Relaxed structures: P63/mmc Ti(0001) on R-3m YOF(0001)

12 cells of Ti(0001) on 7 of YOF(0001), with [01-10] along [41-50]; the film is strained by −1.3% and −1.3% in the plane and +0.9% along its normal. The learned potential PET-MAD placed the film on the substrate, for up to three pairs of terminations. DFT then relaxed up to 6 Å on each side of the interface, with the rest of the substrate held and the rest of the film rigid, and the same atoms of each slab alone.

The interface (F42O42Ti60Y42), relaxed in r2SCAN+rVV10:
186
Lattice="-1.893 9.8364 0 -7.5721 -6.5576 0 0 0 43.2" pbc="T T F"
F -7.569 -2.182 7.163
F -3.784 -2.182 7.163
F -5.677 1.097 7.163
F -1.891 1.097 7.163
F -7.569 4.375 7.163
F -3.784 4.375 7.163
F -1.891 7.654 7.163
Y -7.572 -4.372 8.225
Y -5.679 -1.093 8.225
Y -1.893 -1.093 8.225
Y -7.572 2.186 8.225
Y -3.786 2.185 8.225
Y -5.679 5.464 8.225
Y -1.893 5.464 8.225
O -5.678 -3.279 8.796
O -7.571 0 8.796
O -3.784 0 8.796
O -9.464 3.279 8.796
O -5.678 3.279 8.796
O -1.892 3.279 8.796
O -3.784 6.558 8.796
O -7.572 -4.371 10.481
O -5.678 -1.092 10.481
O -1.893 -1.092 10.481
O -7.572 2.186 10.481
O -3.785 2.186 10.481
O -5.678 5.465 10.481
O -1.893 5.465 10.481
Y -5.68 -3.278 11.044
Y -7.573 0 11.044
Y -3.787 0 11.044
Y -0.001 0.001 11.044
Y -5.68 3.279 11.044
Y -1.894 3.279 11.044
Y -3.787 6.558 11.044
F -7.572 -2.186 12.103
F -3.786 -2.186 12.103
F -5.679 1.093 12.103
F -1.893 1.093 12.103
F -7.572 4.372 12.103
F -3.786 4.372 12.103
F -1.893 7.65 12.103
F -5.679 -3.279 13.459
F -7.572 0 13.459
F -3.786 0 13.459
F 0 0 13.459
F -5.679 3.279 13.459
F -1.893 3.279 13.459
F -3.786 6.558 13.459
Y -7.572 -2.186 14.506
Y -3.786 -2.186 14.506
Y -5.679 1.093 14.506
Y -1.893 1.093 14.506
Y -7.572 4.372 14.506
Y -3.786 4.372 14.506
Y -1.893 7.65 14.506
O -7.572 -4.372 15.061
O -5.679 -1.093 15.061
O -1.893 -1.093 15.061
O -7.572 2.186 15.061
O -3.786 2.186 15.061
O -5.679 5.465 15.061
O -1.893 5.465 15.061
O -7.572 -2.186 16.778
O -3.786 -2.186 16.778
O -5.679 1.093 16.778
O -1.893 1.093 16.778
O -7.572 4.372 16.778
O -3.786 4.372 16.778
O -1.893 7.65 16.778
Y -7.572 -4.372 17.334
Y -5.679 -1.093 17.334
Y -1.893 -1.093 17.334
Y -7.572 2.186 17.334
Y -3.786 2.186 17.334
Y -5.679 5.465 17.334
Y -1.893 5.465 17.334
F -5.679 -3.279 18.38
F -7.572 0 18.38
F -3.786 0 18.38
F 0 0 18.38
F -5.679 3.279 18.38
F -1.893 3.279 18.38
F -3.786 6.558 18.38
F -7.558 -4.37 19.732
F -5.685 -1.099 19.743
F -1.9 -1.08 19.732
F -7.568 2.186 19.726
F -3.815 2.182 19.744
F -1.885 5.447 19.742
F -5.673 5.489 19.731
Y -7.561 -6.544 20.735
Y -5.643 -3.277 20.794
Y -7.588 -0.042 20.797
Y -3.821 0.029 20.8
Y -5.684 3.242 20.789
Y -1.889 3.297 20.792
Y -3.799 6.582 20.766
O -1.91 1.125 21.304
O -7.529 4.373 21.326
O -3.805 4.38 21.311
O -1.89 7.649 21.297
O -7.549 -2.237 21.375
O -3.771 -2.138 21.364
O -5.748 1.07 21.372
O -7.562 -6.535 22.937
O -3.776 6.555 23.044
O -5.587 -3.302 23.084
O -7.657 -0.093 23.095
O -3.833 0.099 23.077
O -5.627 3.234 23.109
O -1.947 3.341 23.117
Y -1.868 1.083 23.557
Y -7.556 4.362 23.605
Y -3.828 4.415 23.551
Y -1.901 7.713 23.562
Y -7.494 -2.26 23.694
Y -3.762 -2.126 23.676
Y -5.786 1.012 23.713
F -7.607 -4.479 24.485
F -1.809 -1.032 24.452
F -7.698 2.262 24.505
F -5.641 -1.155 24.694
F -5.503 5.414 24.955
F -3.735 3.067 25.489
F -2.856 5.515 25.475
Ti -7.849 -4.773 26.566
Ti -1.609 -0.853 26.565
Ti -8.128 2.641 26.577
Ti -4.407 6.318 26.775
Ti -3.274 1.291 26.921
Ti -5.331 3.223 26.902
Ti -2.276 3.968 26.864
Ti -5.179 -4.374 26.967
Ti -4.349 -1.362 26.965
Ti -1.558 6.69 26.973
Ti -7.142 -2.105 27.104
Ti -6.265 0.729 27.157
Ti -4.042 4.56 28.924
Ti -0.228 0.126 28.979
Ti -1.998 2.338 29.038
Ti -4.056 -3.161 29.072
Ti -3.012 -0.393 29.136
Ti -6.871 3.832 29.087
Ti -3.136 7.311 29.054
Ti -6.84 -3.767 29.151
Ti -5.88 -0.97 29.206
Ti -7.863 1.262 29.19
Ti -4.811 1.776 29.172
Ti -1.197 5.134 29.151
Ti -5.255 -4.233 31.471
Ti -7.148 -2.047 31.471
Ti -4.308 -1.501 31.471
Ti -1.469 -0.954 31.471
Ti -6.201 0.685 31.471
Ti -3.362 1.232 31.471
Ti -0.522 1.778 31.471
Ti -8.094 2.871 31.471
Ti -5.255 3.418 31.471
Ti -2.415 3.964 31.471
Ti -4.308 6.15 31.471
Ti -1.469 6.696 31.471
Ti -6.832 -3.689 33.85
Ti -3.993 -3.142 33.85
Ti -5.886 -0.957 33.85
Ti -3.046 -0.41 33.85
Ti -0.207 0.137 33.85
Ti -7.779 1.229 33.85
Ti -4.939 1.776 33.85
Ti -2.1 2.322 33.85
Ti -6.832 3.962 33.85
Ti -3.993 4.508 33.85
Ti -1.153 5.055 33.85
Ti -3.046 7.24 33.85
Ti -5.259 -4.236 36.038
Ti -7.152 -2.05 36.038
Ti -4.313 -1.503 36.038
Ti -1.473 -0.957 36.038
Ti -6.206 0.683 36.038
Ti -3.366 1.229 36.038
Ti -0.527 1.776 36.038
Ti -8.099 2.868 36.038
Ti -5.259 3.415 36.038
Ti -2.42 3.961 36.038
Ti -4.313 6.147 36.038
Ti -1.473 6.694 36.038

The strained slab of P63/mmc Ti(0001) alone (Ti60), relaxed in r2SCAN+rVV10:
60
Lattice="-1.893 9.8364 0 -7.5721 -6.5576 0 0 0 22.4" pbc="T T F"
Ti -5.131 -4.318 6.644
Ti -7.022 -2.131 6.648
Ti -4.186 -1.585 6.645
Ti -1.344 -1.039 6.645
Ti -6.076 0.6 6.647
Ti -3.238 1.148 6.645
Ti -0.397 1.694 6.647
Ti -7.97 2.786 6.647
Ti -5.13 3.335 6.646
Ti -2.292 3.88 6.644
Ti -4.182 6.066 6.647
Ti -1.345 6.614 6.645
Ti -6.708 -3.771 8.818
Ti -3.87 -3.224 8.816
Ti -5.763 -1.037 8.821
Ti -2.924 -0.491 8.816
Ti -0.085 0.055 8.818
Ti -7.655 1.148 8.818
Ti -4.816 1.696 8.817
Ti -1.977 2.242 8.818
Ti -6.709 3.881 8.818
Ti -3.87 4.427 8.819
Ti -1.031 4.973 8.816
Ti -2.923 7.161 8.819
Ti -5.131 -4.316 11.201
Ti -7.024 -2.13 11.201
Ti -4.185 -1.584 11.201
Ti -1.345 -1.037 11.201
Ti -6.078 0.602 11.201
Ti -3.239 1.148 11.201
Ti -0.399 1.695 11.201
Ti -7.971 2.788 11.201
Ti -5.132 3.334 11.201
Ti -2.292 3.881 11.201
Ti -4.185 6.067 11.201
Ti -1.346 6.613 11.201
Ti -6.709 -3.772 13.58
Ti -3.87 -3.226 13.58
Ti -5.763 -1.04 13.58
Ti -2.923 -0.493 13.58
Ti -0.084 0.053 13.58
Ti -7.656 1.146 13.58
Ti -4.816 1.693 13.58
Ti -1.977 2.239 13.58
Ti -6.709 3.878 13.58
Ti -3.87 4.425 13.58
Ti -1.03 4.971 13.58
Ti -2.923 7.157 13.58
Ti -5.136 -4.319 15.768
Ti -7.029 -2.133 15.768
Ti -4.19 -1.587 15.768
Ti -1.35 -1.04 15.768
Ti -6.083 0.599 15.768
Ti -3.243 1.146 15.768
Ti -0.404 1.692 15.768
Ti -7.976 2.785 15.768
Ti -5.136 3.332 15.768
Ti -2.297 3.878 15.768
Ti -4.19 6.064 15.768
Ti -1.35 6.61 15.768
